Relaxed point defects in Zn2TaN3 (Cmc21)

Each is one defect in a periodic cell, named by the atoms that it adds and removes. Nearby atoms may have rearranged, and its site needn't be the most stable one. Unless it was free, the lattice is the bulk crystal's, which may come from another functional.

One N vacancy (N35Ta12Zn24, charge +3), loosely relaxed in r2SCAN:
71
Lattice="-9.7979 0 0 -4.8989 -8.5999 0 0 0 10.7522" pbc="T T T"
Zn -6.582 -6.674 0.021
Ta -4.91 -3.865 0
Zn -11.466 -3.781 -0.001
Zn -8.124 -3.803 0.032
Ta -9.816 -0.973 0.017
Zn -6.6 -0.965 0.019
Zn -3.231 -0.935 0.039
N -9.771 -6.614 1.984
N -11.322 -3.804 2.028
N -4.889 -3.791 2.004
N -9.788 -0.764 2.042
N -6.371 -6.746 2.105
N -8.213 -3.836 2.081
N -6.506 -0.954 2.066
N -3.355 -0.97 2.083
Ta -4.81 -7.557 2.696
Ta -9.773 -4.748 2.687
Ta -4.92 -1.899 2.66
Zn -1.694 -1.893 2.739
Zn -11.098 -7.807 2.845
Zn -8.064 -7.693 2.763
Zn -6.592 -4.796 2.775
Zn -8.113 -1.952 2.774
Zn -3.152 -4.399 2.852
N -4.967 -7.706 4.586
N -4.917 -1.993 4.632
N -9.801 -4.854 4.667
N -3.358 -4.806 4.732
N -11.41 -7.633 4.761
N -8.257 -7.621 4.761
N -6.493 -4.761 4.781
N -8.264 -1.897 4.771
N -1.604 -1.929 4.75
Ta -9.845 -0.991 5.339
Zn -13.022 -6.666 5.444
Ta -9.815 -6.702 5.386
Ta -4.938 -3.846 5.369
Zn -6.62 -0.953 5.448
Zn -3.239 -0.938 5.434
Zn -6.637 -6.647 5.451
Zn -11.473 -3.809 5.452
Zn -8.135 -3.789 5.455
N -4.925 -3.764 7.342
N -9.826 -0.898 7.311
N -9.809 -6.624 7.359
N -6.478 -0.999 7.45
N -13.157 -6.723 7.461
N -6.48 -6.719 7.455
N -11.376 -3.843 7.456
N -8.241 -3.839 7.469
N -3.357 -0.978 7.456
Ta -4.932 -7.657 8.041
Zn -3.239 -4.777 8.045
Zn -11.457 -7.704 8.051
Zn -8.126 -7.688 8.115
Ta -9.8 -4.757 8.065
Zn -6.601 -4.812 8.117
Zn -8.133 -1.944 8.111
Ta -4.907 -1.905 8.068
Zn -1.705 -1.936 8.099
N -11.337 -7.68 10.125
N -4.882 -7.71 10.058
N -9.795 -4.859 10.052
N -3.322 -4.752 10.13
N -4.905 -2.01 10.065
N -1.569 -1.872 10.143
N -8.222 -7.624 10.153
N -6.468 -4.78 10.159
N -8.267 -1.892 10.155
Zn -12.966 -6.665 10.261
Ta -9.791 -6.715 10.741

One N vacancy (N35Ta12Zn24, charge -3), loosely relaxed in r2SCAN:
71
Lattice="-9.7979 0 0 -4.8989 -8.5999 0 0 0 10.7522" pbc="T T T"
Ta -4.879 -3.875 0.018
Ta -9.744 -0.869 0.024
Zn -3.188 -0.922 0.031
Zn -6.547 -6.658 0.053
Zn -11.483 -3.765 0.072
Zn -8.098 -3.75 0.065
Zn -6.563 -0.882 0.081
Zn -13.171 -6.75 0.341
N -9.814 -6.645 1.973
N -4.939 -3.71 1.969
N -3.324 -0.99 2.047
N -9.865 -0.882 2.001
N -6.492 -6.726 2.086
N -11.418 -3.926 2.094
N -8.266 -3.823 2.088
N -6.444 -0.996 2.084
Ta -4.755 -7.494 2.551
Zn -8.109 -7.703 2.717
Zn -11.754 -7.632 2.739
Zn -3.258 -5.198 2.668
Ta -9.82 -4.791 2.681
Zn -6.576 -4.808 2.7
Zn -1.685 -1.971 2.701
Zn -8.146 -1.882 2.699
Ta -4.884 -1.888 2.698
N -4.875 -7.719 4.629
N -9.799 -4.859 4.673
N -6.466 -4.756 4.739
N -4.887 -1.982 4.706
N -8.206 -1.9 4.743
N -1.575 -1.9 4.74
N -8.222 -7.648 4.753
N -3.329 -4.719 4.787
N -11.301 -7.656 4.851
Zn -13.006 -6.671 5.329
Zn -6.553 -6.679 5.325
Ta -9.791 -0.965 5.299
Ta -9.767 -6.717 5.406
Zn -11.482 -3.785 5.418
Zn -8.115 -3.796 5.4
Ta -4.903 -3.845 5.379
Zn -6.572 -0.942 5.441
Zn -3.203 -0.944 5.423
N -9.801 -0.92 7.285
N -13.1 -6.683 7.407
N -6.5 -6.672 7.361
N -9.779 -6.603 7.4
N -8.221 -3.816 7.444
N -4.899 -3.754 7.372
N -11.35 -3.828 7.46
N -6.456 -0.966 7.486
N -3.314 -0.97 7.467
Ta -4.917 -7.618 7.914
Zn -8.091 -7.658 8.119
Zn -11.506 -7.642 8.141
Zn -6.578 -4.804 8.104
Zn -3.19 -4.837 8.146
Ta -9.78 -4.737 8.072
Zn -8.125 -1.915 8.118
Ta -4.883 -1.896 8.07
Zn -1.647 -1.92 8.148
N -5.036 -7.718 9.819
N -9.777 -4.809 10.049
N -4.877 -1.999 10.041
N -8.245 -7.612 10.136
N -3.296 -4.761 10.15
N -6.474 -4.749 10.128
N -8.204 -1.844 10.142
N -11.39 -7.583 10.165
N -1.512 -1.86 10.176
Ta -9.813 -6.687 10.749

One N vacancy (N35Ta12Zn24, charge -1, atomic moments summing to 1.3 μB), loosely relaxed in r2SCAN:
71
Lattice="-9.7979 0 0 -4.8989 -8.5999 0 0 0 10.7522" pbc="T T T"
Ta -9.812 -6.706 0.001
Zn -6.577 -6.661 0.045
Ta -4.896 -3.861 0.006
Zn -8.113 -3.782 0.047
Ta -9.786 -0.948 0.003
Zn -3.204 -0.93 0.035
Zn -11.483 -3.793 0.056
Zn -6.576 -0.917 0.064
Zn -13.067 -6.694 0.256
N -9.822 -6.632 1.984
N -4.907 -3.747 1.979
N -9.813 -0.856 1.98
N -6.458 -6.718 2.079
N -11.408 -3.898 2.086
N -8.252 -3.832 2.077
N -6.449 -0.965 2.087
N -3.324 -0.978 2.062
Ta -4.779 -7.517 2.588
Zn -8.101 -7.688 2.732
Zn -11.65 -7.621 2.7
Zn -3.238 -5.053 2.686
Ta -9.81 -4.772 2.681
Zn -6.58 -4.803 2.723
Zn -1.681 -1.954 2.712
Zn -8.124 -1.909 2.713
Ta -4.886 -1.891 2.681
N -4.876 -7.7 4.604
N -9.797 -4.852 4.669
N -4.891 -1.981 4.672
N -8.225 -1.885 4.749
N -1.563 -1.891 4.744
N -11.349 -7.632 4.771
N -8.227 -7.626 4.758
N -6.468 -4.755 4.755
N -3.333 -4.745 4.754
Ta -9.797 -0.947 5.323
Zn -13.016 -6.664 5.385
Ta -9.796 -6.712 5.376
Zn -6.562 -6.668 5.383
Zn -11.488 -3.784 5.411
Zn -8.118 -3.786 5.409
Ta -4.901 -3.843 5.366
Zn -6.578 -0.925 5.42
Zn -3.209 -0.932 5.413
N -9.804 -0.885 7.317
N -13.124 -6.697 7.437
N -6.469 -6.702 7.423
N -9.804 -6.615 7.366
N -8.231 -3.83 7.445
N -4.898 -3.751 7.358
N -11.366 -3.844 7.452
N -6.459 -0.968 7.462
N -3.328 -0.971 7.452
Ta -4.897 -7.622 8.026
Zn -11.498 -7.658 8.135
Zn -8.11 -7.666 8.104
Ta -9.792 -4.752 8.058
Zn -6.581 -4.803 8.101
Zn -3.208 -4.823 8.141
Zn -8.121 -1.927 8.103
Ta -4.891 -1.893 8.063
Zn -1.67 -1.933 8.108
N -4.925 -7.707 9.993
N -9.79 -4.844 10.042
N -4.886 -1.996 10.046
N -8.243 -7.622 10.134
N -6.47 -4.76 10.133
N -8.219 -1.876 10.135
N -1.548 -1.894 10.145
N -11.393 -7.606 10.169
N -3.321 -4.787 10.166

One N vacancy (N35Ta12Zn24, charge -2, atomic moments summing to 0.6 μB), loosely relaxed in r2SCAN:
71
Lattice="-9.7979 0 0 -4.8989 -8.5999 0 0 0 10.7522" pbc="T T T"
Zn -6.556 -6.67 0.024
Ta -4.885 -3.875 0.011
Zn -8.104 -3.759 0.048
Ta -9.753 -0.882 0.023
Zn -3.182 -0.925 0.034
Zn -11.491 -3.787 0.076
Zn -6.57 -0.894 0.082
Zn -13.133 -6.804 0.296
N -9.817 -6.633 1.981
N -4.921 -3.74 1.978
N -9.859 -0.88 2.01
N -6.464 -6.725 2.071
N -11.416 -3.916 2.104
N -8.255 -3.828 2.076
N -3.334 -0.983 2.057
N -6.455 -0.947 2.104
Ta -4.768 -7.511 2.55
Zn -8.107 -7.693 2.716
Zn -11.681 -7.589 2.728
Zn -3.214 -5.146 2.734
Ta -9.81 -4.776 2.685
Zn -6.575 -4.804 2.711
Zn -1.694 -1.968 2.711
Zn -8.138 -1.898 2.704
Ta -4.895 -1.89 2.682
N -4.859 -7.713 4.617
N -8.227 -7.634 4.744
N -9.798 -4.852 4.675
N -6.459 -4.751 4.741
N -4.888 -1.971 4.676
N -8.206 -1.9 4.739
N -1.575 -1.896 4.742
N -11.331 -7.635 4.801
N -3.328 -4.717 4.808
Zn -6.551 -6.674 5.326
Ta -9.788 -0.962 5.294
Zn -13.016 -6.662 5.374
Ta -9.782 -6.712 5.385
Zn -11.481 -3.772 5.442
Zn -8.11 -3.792 5.407
Ta -4.902 -3.83 5.381
Zn -6.575 -0.928 5.426
Zn -3.204 -0.934 5.422
N -9.802 -0.918 7.277
N -13.107 -6.685 7.428
N -6.504 -6.673 7.359
N -9.793 -6.607 7.374
N -8.229 -3.818 7.447
N -4.899 -3.741 7.375
N -11.36 -3.832 7.479
N -6.453 -0.967 7.47
N -3.317 -0.972 7.465
Ta -4.926 -7.621 7.917
Zn -11.507 -7.65 8.132
Zn -8.1 -7.658 8.104
Zn -6.582 -4.802 8.097
Ta -9.785 -4.745 8.068
Zn -8.124 -1.915 8.109
Ta -4.885 -1.888 8.079
Zn -1.649 -1.92 8.148
Zn -3.198 -4.839 8.161
N -5.045 -7.736 9.822
N -9.782 -4.826 10.049
N -8.249 -7.617 10.131
N -6.471 -4.757 10.128
N -4.876 -2.001 10.058
N -8.211 -1.85 10.141
N -11.381 -7.601 10.156
N -3.315 -4.814 10.185
N -1.516 -1.882 10.186
Ta -9.814 -6.695 10.75

One Zn vacancy (N36Ta12Zn23, charge -2), loosely relaxed in r2SCAN:
71
Lattice="-9.7979 0 0 -4.8989 -8.5999 0 0 0 10.7522" pbc="T T T"
Zn -6.528 -6.652 0.034
Zn -11.489 -3.814 0.043
Zn -8.112 -3.797 0.013
Zn -6.613 -0.891 0.038
Zn -3.222 -0.916 0.013
N -9.812 -6.626 1.999
N -4.884 -3.73 2.01
N -9.791 -0.892 1.979
N -6.464 -6.672 2.073
N -11.356 -3.837 2.078
N -8.232 -3.836 2.057
N -6.464 -0.982 2.073
N -3.322 -0.956 2.063
N -13.152 -6.701 2.267
Zn -11.501 -7.664 2.698
Zn -8.101 -7.651 2.706
Ta -4.894 -7.617 2.691
Ta -9.791 -4.763 2.671
Zn -6.572 -4.786 2.71
Zn -3.213 -4.809 2.701
Zn -8.119 -1.933 2.709
Ta -4.884 -1.873 2.683
Zn -1.672 -1.926 2.707
N -4.918 -7.74 4.703
N -8.231 -7.636 4.748
N -9.79 -4.848 4.656
N -6.47 -4.767 4.748
N -4.888 -1.97 4.668
N -8.23 -1.896 4.744
N -1.583 -1.905 4.748
N -11.358 -7.642 4.767
N -3.331 -4.749 4.774
Zn -13.02 -6.671 5.403
Ta -9.801 -6.718 5.358
Zn -6.587 -6.667 5.412
Zn -11.485 -3.799 5.417
Zn -8.113 -3.797 5.408
Ta -4.905 -3.839 5.357
Ta -9.811 -0.995 5.367
Zn -6.586 -0.931 5.417
Zn -3.216 -0.93 5.433
N -9.787 -6.626 7.333
N -4.91 -3.754 7.328
N -9.815 -0.916 7.341
N -13.118 -6.721 7.439
N -6.475 -6.713 7.428
N -11.358 -3.853 7.433
N -8.227 -3.838 7.431
N -6.462 -0.991 7.434
N -3.33 -0.977 7.463
Ta -4.905 -7.638 8.042
Ta -9.79 -4.766 8.038
Zn -8.108 -7.674 8.146
Zn -3.198 -4.857 8.142
Zn -6.576 -4.814 8.098
Zn -1.688 -1.961 8.138
Zn -8.114 -1.942 8.103
Ta -4.9 -1.903 8.07
Zn -11.509 -7.68 8.152
N -5.008 -7.777 9.965
N -9.795 -4.831 10.013
N -4.937 -1.951 10.044
N -11.221 -7.696 10.089
N -6.467 -4.756 10.104
N -3.349 -4.559 10.069
N -8.236 -1.888 10.115
N -8.193 -7.601 10.155
N -1.566 -1.903 10.154
Ta -9.806 -6.712 10.737
Ta -4.898 -3.828 10.746
Ta -9.803 -0.954 10.737

One Zn vacancy (N36Ta12Zn23, charge -1, atomic moments summing to 0.7 μB), loosely relaxed in r2SCAN:
71
Lattice="-9.7979 0 0 -4.8989 -8.5999 0 0 0 10.7522" pbc="T T T"
Zn -6.514 -6.671 0.045
Zn -8.124 -3.797 0.027
Zn -3.224 -0.928 0.032
Zn -11.478 -3.808 0.063
Zn -6.628 -0.926 0.055
N -9.811 -6.622 1.992
N -4.893 -3.735 1.99
N -9.791 -0.891 1.972
N -6.472 -6.681 2.067
N -11.358 -3.834 2.085
N -8.232 -3.837 2.06
N -6.465 -0.979 2.075
N -3.327 -0.957 2.064
N -13.145 -6.696 2.242
Zn -11.503 -7.663 2.704
Zn -8.105 -7.658 2.72
Ta -4.89 -7.616 2.683
Ta -9.792 -4.756 2.684
Zn -6.576 -4.793 2.715
Zn -3.214 -4.808 2.704
Zn -8.121 -1.934 2.716
Ta -4.888 -1.878 2.682
Zn -1.674 -1.923 2.714
N -4.914 -7.735 4.694
N -9.791 -4.846 4.664
N -6.469 -4.766 4.749
N -4.89 -1.973 4.665
N -8.231 -1.894 4.745
N -11.358 -7.638 4.768
N -8.231 -7.632 4.753
N -3.334 -4.748 4.773
N -1.584 -1.901 4.75
Zn -13.02 -6.666 5.402
Ta -9.801 -6.715 5.359
Zn -6.582 -6.665 5.409
Zn -11.486 -3.794 5.413
Zn -8.113 -3.794 5.406
Ta -4.906 -3.84 5.359
Ta -9.812 -0.991 5.362
Zn -6.589 -0.93 5.411
Zn -3.218 -0.928 5.43
N -9.788 -6.618 7.339
N -4.907 -3.747 7.339
N -9.808 -0.905 7.341
N -6.466 -6.703 7.431
N -11.358 -3.842 7.434
N -8.226 -3.835 7.434
N -6.463 -0.984 7.435
N -13.111 -6.708 7.452
N -3.329 -0.965 7.467
Ta -4.901 -7.636 8.047
Ta -9.791 -4.757 8.039
Zn -11.498 -7.671 8.122
Zn -8.102 -7.659 8.119
Zn -6.579 -4.805 8.094
Zn -3.194 -4.841 8.132
Zn -8.118 -1.938 8.096
Ta -4.899 -1.895 8.062
Zn -1.682 -1.949 8.129
N -5.013 -7.784 9.971
N -9.803 -4.836 10.02
N -4.935 -1.968 10.048
N -11.177 -7.756 10.061
N -8.212 -7.605 10.143
N -6.481 -4.775 10.113
N -3.332 -4.573 10.072
N -8.24 -1.898 10.113
N -1.581 -1.908 10.151
Ta -4.917 -3.838 10.744
Ta -9.81 -0.965 10.735
Ta -9.789 -6.692 10.75

One Ta vacancy (N36Ta11Zn24, charge -5), loosely relaxed in r2SCAN:
71
Lattice="-9.7979 0 0 -4.8989 -8.5999 0 0 0 10.7522" pbc="T T T"
Ta -4.905 -3.841 0.003
Zn -13.115 -6.714 0.148
Zn -6.482 -6.715 0.149
Zn -11.501 -3.789 0.106
Zn -8.085 -3.788 0.101
Zn -6.61 -0.898 0.069
Zn -3.193 -0.901 0.064
N -9.796 -1.066 1.815
N -9.8 -6.605 1.915
N -13.068 -6.653 2.031
N -6.541 -6.666 2.031
N -4.91 -3.713 1.976
N -11.338 -3.812 2.105
N -8.232 -3.809 2.101
N -6.458 -0.994 2.074
N -3.345 -0.982 2.076
Zn -11.682 -7.689 2.707
Zn -7.957 -7.676 2.694
Zn -6.562 -4.922 2.702
Zn -3.211 -4.914 2.708
Ta -9.783 -4.773 2.652
Ta -4.895 -1.885 2.692
Zn -8.215 -1.846 2.69
Zn -1.586 -1.832 2.687
N -9.791 -4.849 4.665
N -4.893 -1.972 4.69
N -1.601 -1.872 4.747
N -11.349 -7.646 4.762
N -8.252 -7.636 4.765
N -6.466 -4.748 4.776
N -3.328 -4.735 4.775
N -8.198 -1.876 4.754
N -4.888 -7.749 5.228
Zn -13.039 -6.677 5.315
Zn -6.552 -6.686 5.311
Ta -9.805 -6.713 5.352
Zn -11.481 -3.766 5.379
Zn -8.116 -3.776 5.375
Ta -4.904 -3.838 5.358
Ta -9.801 -1 5.432
Zn -6.587 -0.927 5.405
Zn -3.213 -0.925 5.402
N -9.802 -6.622 7.341
N -4.901 -3.742 7.343
N -13.076 -6.664 7.437
N -6.514 -6.671 7.438
N -11.363 -3.849 7.424
N -8.226 -3.847 7.421
N -9.804 -1.013 7.445
N -6.461 -0.985 7.446
N -3.335 -0.977 7.446
Ta -4.892 -7.63 7.868
Ta -9.79 -4.76 8.032
Zn -11.495 -7.665 8.111
Zn -8.099 -7.665 8.113
Zn -6.585 -4.815 8.113
Zn -3.203 -4.815 8.123
Zn -8.11 -1.962 8.146
Zn -1.687 -1.961 8.149
Ta -4.893 -1.894 8.066
N -4.891 -7.705 9.861
N -9.788 -4.829 9.998
N -4.897 -1.969 10.037
N -11.357 -7.635 10.103
N -8.241 -7.628 10.104
N -6.456 -4.733 10.104
N -3.339 -4.721 10.113
N -8.193 -1.916 10.131
N -1.607 -1.922 10.134
Ta -9.804 -6.704 10.726
Ta -9.801 -0.96 10.724

One Ta vacancy (N36Ta11Zn24, charge -4, atomic moments summing to 0.7 μB), loosely relaxed in r2SCAN:
71
Lattice="-9.7979 0 0 -4.8989 -8.5999 0 0 0 10.7522" pbc="T T T"
Ta -4.906 -3.838 0
Zn -13.121 -6.724 0.071
Zn -6.476 -6.719 0.079
Zn -11.5 -3.792 0.097
Zn -8.093 -3.791 0.094
Zn -6.607 -0.916 0.063
Zn -3.194 -0.916 0.061
N -9.796 -1.057 1.825
N -13.016 -6.606 1.975
N -9.801 -6.633 1.955
N -6.569 -6.617 1.982
N -4.906 -3.715 1.979
N -11.349 -3.834 2.103
N -8.232 -3.826 2.101
N -6.463 -0.991 2.074
N -3.336 -0.981 2.078
Zn -11.663 -7.701 2.716
Zn -7.94 -7.694 2.711
Zn -6.556 -4.873 2.712
Zn -3.229 -4.864 2.719
Ta -9.786 -4.778 2.662
Zn -8.217 -1.854 2.696
Ta -4.894 -1.878 2.69
Zn -1.581 -1.849 2.694
N -9.791 -4.846 4.665
N -4.893 -1.97 4.683
N -1.599 -1.874 4.748
N -11.356 -7.635 4.752
N -8.242 -7.627 4.754
N -6.467 -4.748 4.769
N -3.33 -4.739 4.769
N -8.2 -1.875 4.753
N -4.89 -7.74 5.22
Zn -13.037 -6.673 5.349
Ta -9.803 -6.711 5.346
Zn -6.555 -6.678 5.348
Zn -11.485 -3.764 5.389
Zn -8.115 -3.77 5.388
Ta -4.905 -3.836 5.357
Ta -9.802 -0.995 5.431
Zn -6.591 -0.921 5.405
Zn -3.21 -0.921 5.403
N -9.802 -6.625 7.335
N -4.904 -3.744 7.341
N -11.361 -3.856 7.43
N -8.232 -3.852 7.429
N -9.804 -1.009 7.443
N -6.462 -0.983 7.443
N -3.334 -0.976 7.444
N -13.077 -6.665 7.456
N -6.515 -6.672 7.457
Ta -4.894 -7.632 7.87
Ta -9.792 -4.769 8.044
Zn -11.487 -7.669 8.11
Zn -8.108 -7.669 8.112
Zn -6.586 -4.808 8.114
Zn -3.206 -4.809 8.123
Zn -8.112 -1.962 8.141
Zn -1.686 -1.962 8.142
Ta -4.893 -1.892 8.06
N -4.894 -7.712 9.874
N -9.79 -4.85 10.019
N -4.895 -1.972 10.034
N -11.358 -7.637 10.114
N -8.24 -7.63 10.114
N -6.457 -4.738 10.113
N -3.342 -4.731 10.12
N -8.194 -1.922 10.13
N -1.607 -1.928 10.133
Ta -9.803 -6.718 10.745
Ta -9.802 -0.975 10.726

One interstitial N atom (N37Ta12Zn24, charge +1), loosely relaxed in r2SCAN:
73
Lattice="-9.7979 0 0 -4.8989 -8.5999 0 0 0 10.7522" pbc="T T T"
Zn -6.579 -6.659 0.027
Zn -11.475 -3.776 0.02
Zn -8.117 -3.791 0.04
Zn -6.595 -0.945 0.018
Zn -3.226 -0.927 0.038
N -13.061 -7.172 1.738
N -9.837 -6.608 1.947
N -11.32 -3.765 2.045
N -4.935 -3.731 1.986
N -9.869 -0.928 1.97
N -6.538 -6.737 2.06
N -8.225 -3.853 2.071
N -6.516 -1 2.05
N -3.383 -0.961 2.068
N -3.659 -6.203 2.446
Zn -8.182 -7.674 2.732
Ta -5.041 -7.661 2.748
Ta -9.798 -4.741 2.673
Zn -8.18 -1.938 2.713
Ta -4.933 -1.883 2.689
Zn -1.704 -1.879 2.723
Zn -11.252 -7.787 2.76
Zn -6.598 -4.811 2.755
Zn -3.157 -4.375 2.881
N -4.953 -7.739 4.714
N -11.417 -7.612 4.73
N -9.808 -4.838 4.655
N -4.929 -1.961 4.671
N -8.263 -1.899 4.74
N -8.273 -7.614 4.753
N -6.472 -4.768 4.773
N -3.334 -4.696 4.845
N -1.604 -1.89 4.757
Ta -9.837 -6.697 5.357
Zn -13.046 -6.632 5.405
Zn -8.122 -3.794 5.415
Ta -4.939 -3.813 5.399
Ta -9.829 -1.008 5.386
Zn -6.639 -0.927 5.411
Zn -3.234 -0.921 5.426
Zn -6.636 -6.65 5.451
Zn -11.464 -3.76 5.466
N -9.81 -6.608 7.331
N -13.143 -6.691 7.445
N -8.234 -3.831 7.444
N -4.923 -3.742 7.381
N -6.487 -0.991 7.423
N -3.352 -0.962 7.447
N -9.82 -0.894 7.365
N -6.486 -6.697 7.459
N -11.361 -3.822 7.473
Zn -11.471 -7.686 8.017
Ta -4.914 -7.621 8.035
Zn -8.123 -7.671 8.099
Zn -6.601 -4.795 8.122
Zn -3.219 -4.776 8.079
Ta -9.792 -4.749 8.054
Zn -8.126 -1.94 8.114
Ta -4.913 -1.876 8.063
Zn -1.709 -1.918 8.119
N -11.295 -7.681 10.042
N -4.885 -7.696 10.024
N -9.789 -4.846 10.036
N -4.899 -1.986 10.048
N -8.214 -7.62 10.128
N -3.322 -4.755 10.14
N -8.249 -1.892 10.141
N -1.578 -1.879 10.132
N -6.462 -4.758 10.151
Zn -12.944 -6.689 10.402
Ta -9.79 -6.714 10.706
Ta -4.901 -3.844 10.745
Ta -9.816 -0.971 10.75

One interstitial N atom (N37Ta12Zn24, charge +3), loosely relaxed in r2SCAN:
73
Lattice="-9.7979 0 0 -4.8989 -8.5999 0 0 0 10.7522" pbc="T T T"
Zn -12.96 -6.647 0.021
Zn -8.051 -3.765 0.046
Ta -9.723 -0.912 0.016
Zn -3.285 -0.868 0.044
Zn -6.553 -6.648 0.084
Zn -6.556 -0.897 0.078
N -9.766 -6.659 1.94
N -4.928 -3.76 1.938
N -13.129 -6.804 2.05
N -9.788 -0.924 2.009
N -6.436 -6.74 2.112
N -8.179 -3.82 2.062
N -6.469 -0.984 2.1
N -3.356 -0.95 2.086
N -11.38 -3.896 2.188
Zn -1.707 -1.941 2.188
Zn -3.386 -4.916 2.558
Ta -9.694 -4.809 2.605
Zn -11.459 -7.679 2.732
Ta -4.891 -7.671 2.741
Zn -6.566 -4.828 2.74
Ta -4.91 -1.908 2.677
Zn -8.089 -7.677 2.764
Zn -8.101 -1.942 2.766
Zn -11.602 -4.085 4.417
N -9.749 -4.878 4.587
N -4.954 -7.857 4.738
N -3.496 -4.907 4.653
N -4.935 -2.019 4.659
N -8.234 -7.684 4.793
N -11.349 -7.633 4.773
N -6.521 -4.793 4.78
N -8.253 -1.895 4.822
N -1.76 -2.228 5.291
Zn -13.028 -6.737 5.429
Ta -9.789 -6.713 5.363
Zn -6.586 -6.705 5.445
Ta -4.955 -3.88 5.354
Zn -8.116 -3.822 5.442
Zn -6.576 -0.923 5.433
Ta -9.778 -1.067 5.532
Zn -3.429 -0.929 5.493
N -10.883 -2.77 6.326
N -4.909 -3.706 7.339
N -11.332 -3.562 7.29
N -13.039 -6.596 7.443
N -9.79 -6.502 7.352
N -6.421 -6.667 7.457
N -8.211 -3.821 7.497
N -6.437 -0.936 7.453
N -3.32 -0.887 7.495
N -9.677 -0.768 7.492
Zn -3.282 -4.714 8.036
Zn -11.445 -7.629 8.109
Zn -8.092 -7.554 8.104
Ta -4.814 -7.492 8.094
Zn -6.537 -4.786 8.123
Ta -9.755 -4.684 8.076
Ta -4.885 -1.855 8.073
Zn -8.038 -1.898 8.179
Zn -1.689 -1.491 8.368
N -9.763 -4.798 10.031
N -4.894 -1.962 10.049
N -4.854 -7.657 10.067
N -11.324 -7.627 10.126
N -8.189 -7.598 10.119
N -6.441 -4.761 10.132
N -3.284 -4.73 10.077
N -8.192 -1.87 10.176
N -1.538 -1.867 10.278
Ta -9.768 -6.7 10.711
Zn -11.464 -3.815 10.745
Ta -4.884 -3.832 10.71

One interstitial N atom (N37Ta12Zn24, charge -1), loosely relaxed in r2SCAN:
73
Lattice="-9.7979 0 0 -4.8989 -8.5999 0 0 0 10.7522" pbc="T T T"
Ta -4.918 -3.855 0.018
Ta -9.795 -0.972 0.02
Zn -13.006 -6.691 0.078
Zn -6.589 -6.676 0.058
Zn -6.595 -0.947 0.055
Zn -3.228 -0.928 0.084
N -9.776 -6.651 1.892
N -8.171 -3.824 1.977
N -4.889 -3.759 1.999
N -9.785 -0.886 2.007
N -13.112 -6.706 2.105
N -6.448 -6.725 2.081
N -11.325 -3.849 2.084
N -6.453 -0.976 2.075
N -3.323 -0.976 2.103
Ta -9.724 -4.776 2.576
Zn -11.437 -7.663 2.716
Ta -4.877 -7.625 2.707
Zn -6.568 -4.81 2.705
Zn -3.168 -4.803 2.743
Zn -8.099 -1.957 2.712
Zn -1.673 -1.954 2.746
Ta -4.89 -1.894 2.691
Zn -8.111 -7.671 2.764
N -9.401 -4.906 4.497
N -4.886 -7.718 4.688
N -6.41 -4.799 4.724
N -4.918 -1.963 4.671
N -8.243 -1.877 4.738
N -11.397 -7.63 4.751
N -8.225 -7.619 4.773
N -3.391 -4.746 4.757
N -1.606 -1.852 4.773
Zn -6.606 -6.67 5.413
Zn -13.015 -6.637 5.435
Ta -4.928 -3.825 5.386
Zn -7.959 -3.734 5.406
Ta -9.818 -0.98 5.378
Zn -6.606 -0.918 5.424
Zn -3.257 -0.878 5.448
Ta -9.85 -6.749 5.451
N -10.282 -4.806 5.638
Zn -11.784 -3.602 5.628
N -8.23 -3.836 7.417
N -4.946 -3.771 7.382
N -9.825 -0.895 7.36
N -9.825 -6.757 7.466
N -13.151 -6.708 7.466
N -6.476 -6.722 7.451
N -6.489 -1.008 7.45
N -3.36 -0.988 7.471
N -11.528 -3.768 7.672
Ta -9.875 -4.761 7.832
Zn -11.516 -7.711 8.132
Zn -8.121 -7.688 8.123
Ta -4.911 -7.633 8.067
Zn -6.632 -4.822 8.114
Zn -8.136 -1.967 8.107
Ta -4.915 -1.909 8.079
Zn -3.296 -4.833 8.198
Zn -1.711 -1.885 8.206
N -9.791 -4.875 9.928
N -11.388 -7.664 10.149
N -8.21 -7.653 10.142
N -4.895 -7.718 10.054
N -6.461 -4.788 10.134
N -4.894 -1.994 10.064
N -8.245 -1.895 10.128
N -3.348 -4.784 10.221
N -1.568 -1.888 10.221
Ta -9.801 -6.711 10.663
Zn -11.437 -3.837 10.749
Zn -8.154 -3.834 10.696
